Relaxed point defects in ScTiC (R-3m)

Each is one defect in a periodic cell, named by the atoms that it adds and removes. Nearby atoms may have rearranged, and its site needn't be the most stable one. Unless it was free, the lattice is the bulk crystal's, which may come from another functional.

O in place of one C atom (C23OSc24Ti24), relaxed in r2SCAN:
72
Lattice="-3.1978 -1.8462 -10.3916 -12.7911 -7.3849 -10.3916 -6.3955 7.3849 -20.7833" pbc="T T T"
C -19.187 -1.91 -33.81
Ti -19.188 -3.686 -32.721
Sc -17.636 -0.895 -32.54
Sc -14.338 0.893 -29.821
Ti -15.994 -1.842 -29.628
C -15.99 -3.603 -28.508
C -17.532 -0.954 -28.54
C -14.466 -0.964 -28.51
C -12.791 1.933 -28.51
Ti -17.447 -2.676 -27.272
Ti -14.547 -2.676 -27.262
Ti -15.997 -0.163 -27.272
Ti -11.335 2.859 -27.272
Sc -12.79 0 -27.23
C -15.996 -1.835 -25.979
Ti -15.992 -3.51 -24.696
Ti -14.541 -0.998 -24.686
Sc -9.593 1.845 -24.728
Ti -12.797 2.015 -24.686
Ti -7.849 4.542 -24.686
C -14.467 -2.724 -23.45
C -11.267 2.813 -23.448
C -7.921 2.815 -23.448
Sc -15.988 -7.44 -22.148
Sc -14.338 -4.586 -22.138
Sc -12.79 -1.906 -22.139
Sc -11.14 0.953 -22.138
Sc -8.046 0.954 -22.139
Sc -9.593 3.632 -22.137
C -12.792 -3.691 -20.783
C -9.593 1.845 -20.783
Sc -14.438 -8.336 -19.419
Sc -12.791 -5.479 -19.429
Sc -14.338 -2.8 -19.428
Sc -11.244 -2.799 -19.428
Sc -9.594 0.06 -19.428
Sc -8.046 2.739 -19.428
Sc -6.396 5.594 -19.418
C -14.464 -4.661 -18.119
C -11.117 -4.659 -18.119
C -7.918 0.877 -18.117
Ti -14.535 -6.388 -16.881
Ti -9.587 -3.861 -16.88
Ti -7.843 -0.848 -16.88
Ti -6.393 1.664 -16.87
Sc -12.791 -3.692 -16.839
C -6.389 -0.012 -15.587
Sc -12.79 -7.384 -14.335
Ti -11.049 -4.705 -14.295
Ti -8.147 -4.704 -14.304
Sc -9.594 -1.846 -14.336
Ti -6.387 -1.684 -14.294
Ti -7.838 0.83 -14.305
Ti -4.937 0.829 -14.295
C -9.593 -3.779 -13.056
C -7.918 -0.882 -13.056
C -6.394 1.757 -13.058
C -11.135 -6.429 -13.029
C -4.852 -0.892 -13.027
Ti -9.597 -5.541 -11.939
Ti -6.391 -0.004 -11.938
Sc -8.046 -2.739 -11.746
Sc -4.749 -0.951 -9.026
Ti -6.392 -3.69 -8.845
Ti -3.197 1.84 -8.845
C -4.854 -2.802 -7.754
C -3.197 0.064 -7.756
Ti -7.842 -4.527 -6.48
Sc -3.199 -1.847 -6.448
C -6.396 -3.692 -5.196
Sc -1.551 -0.895 -1.365
O 0 0 0
